Relaxed surfaces of Lu2InSi2 (Pbam)

Miller indices refer to the conventional cell with roughly a = 7.0 Å, b = 14.3 Å, c = 4.1 Å. A slab's termination, or an adsorbate's site, needn't be the most stable one. Unless it was free, the lattice is the bulk crystal's, which may come from another functional.

A (110) slab (8 In, 16 Lu and 16 Si atoms), relaxed in r2SCAN:
40
Lattice="4.0757 0 0 0 15.6668 0 0 0 27.3729" pbc="T T F"
In 2.038 9.559 7.727
Si 2.038 6.704 8.113
In 2.038 2.16 8.435
Lu 0 15.454 8.541
Lu 0 4.754 8.805
Lu 0 11.584 9.205
Si 2.038 13.652 9.331
Lu 0 8.054 9.799
Si 2.038 6.17 10.409
Si 2.038 0.148 10.462
Si 2.038 9.926 10.534
Si 2.038 3.846 10.646
Si 2.038 12.171 11.247
Lu 0 1.96 11.293
Lu 0 14.108 11.698
Lu 0 5.318 12.312
In 2.038 7.923 12.549
Lu 0 10.598 12.544
Si 2.038 3.283 12.93
In 2.038 0.41 13.37
In 2.038 12.937 14.003
Si 2.038 10.064 14.443
Lu 0 2.749 14.829
In 2.038 5.424 14.824
Lu 0 8.029 15.061
Lu 0 14.905 15.675
Si 2.038 1.176 16.126
Lu 0 11.387 16.08
Si 2.038 9.501 16.727
Si 2.038 3.421 16.838
Si 2.038 13.199 16.911
Si 2.038 7.177 16.964
Lu 0 5.293 17.573
Si 2.038 15.362 18.042
Lu 0 1.763 18.167
Lu 0 8.593 18.567
Lu 0 13.56 18.832
In 2.038 11.187 18.937
Si 2.038 6.643 19.26
In 2.038 3.788 19.646

A (100) slab (8 In, 16 Lu and 16 Si atoms), relaxed in r2SCAN:
40
Lattice="4.0757 0 0 0 13.8986 0 0 0 29.4979" pbc="T T F"
Lu 0 6.3 7.859
Si 2.038 4.337 8.058
Si 2.038 8.095 8.771
Lu 0 10.092 8.832
In 2.038 1.701 9.053
In 2.038 12.37 9.56
Si 2.038 5.924 9.825
Lu 0 3.95 10.199
Si 2.038 9.529 10.705
Lu 0 7.468 11.106
Lu 0 0.516 11.243
Si 2.038 2.641 11.689
Lu 0 10.845 12.187
Si 2.038 12.789 12.441
In 2.038 5.319 12.554
Si 2.038 1.034 13.384
In 2.038 8.502 13.37
Lu 0 2.987 13.787
Si 2.038 11.256 14.244
Lu 0 13.335 14.635
Lu 0 6.386 14.863
Si 2.038 4.307 15.253
Lu 0 9.936 15.71
In 2.038 1.553 16.128
Si 2.038 7.984 16.114
In 2.038 12.268 16.944
Si 2.038 5.839 17.057
Lu 0 3.896 17.311
Si 2.038 9.59 17.808
Lu 0 7.465 18.255
Lu 0 0.519 18.392
Si 2.038 2.579 18.793
Lu 0 10.9 19.299
Si 2.038 12.874 19.673
In 2.038 5.421 19.938
In 2.038 8.65 20.445
Si 2.038 1.146 20.727
Lu 0 3.142 20.666
Si 2.038 11.286 21.44
Lu 0 13.249 21.639

A (210) slab (12 In, 24 Lu and 24 Si atoms), relaxed in r2SCAN with the first 24 atoms held:
60
Lattice="4.0757 0 0 0 28.7222 0 0 0 27.4987" pbc="T T F"
Si 2.038 13.981 11.593
Si 2.038 22.863 12.035
Si 2.038 26.706 12.019
In 2.038 18.525 12.28
Lu 0 21.044 12.827
Lu 0 24.73 12.881
Si 2.038 1.567 12.977
Lu 0 5.868 13.039
Si 2.038 3.894 13.233
Lu 0 28.315 13.171
Lu 0 9.452 13.329
Lu 0 13.138 13.384
In 2.038 15.657 13.931
Si 2.038 7.476 14.192
Si 2.038 11.319 14.176
Si 2.038 20.201 14.617
Lu 0 18.055 14.827
In 2.038 23.073 14.832
Lu 0 2.676 14.882
In 2.038 26.381 14.877
Si 2.038 0.53 15.092
Si 2.038 9.412 15.533
Si 2.038 13.255 15.517
In 2.038 5.074 15.778
Si 2.038 18.347 7.708
Lu 0 16.39 8.01
In 2.038 21.202 7.958
Si 2.038 14.899 9.374
Lu 0 19.251 9.658
Si 2.038 17.253 9.82
Lu 0 12.988 9.919
Lu 0 22.828 9.883
Lu 0 26.718 10.069
In 2.038 0.38 10.44
Si 2.038 24.788 10.534
Si 2.038 20.903 10.742
Si 2.038 4.93 11.11
In 2.038 11.02 11.253
Lu 0 2.87 11.369
In 2.038 7.8 11.419
Lu 0 16.09 11.471
Lu 0 7.462 16.148
Lu 0 11.325 16.323
Si 2.038 16.827 16.471
Lu 0 21.116 16.502
Lu 0 14.886 16.638
Si 2.038 19.145 16.736
Lu 0 24.609 16.805
Lu 0 28.28 16.817
In 2.038 2.072 17.376
Si 2.038 26.426 17.649
Si 2.038 22.684 17.727
In 2.038 12.934 18.314
Lu 0 17.859 18.344
Si 2.038 15.797 18.595
Si 2.038 28.414 18.963
Si 2.038 24.593 19.236
In 2.038 20.297 19.274
Lu 0 22.652 19.652
Lu 0 26.569 19.652
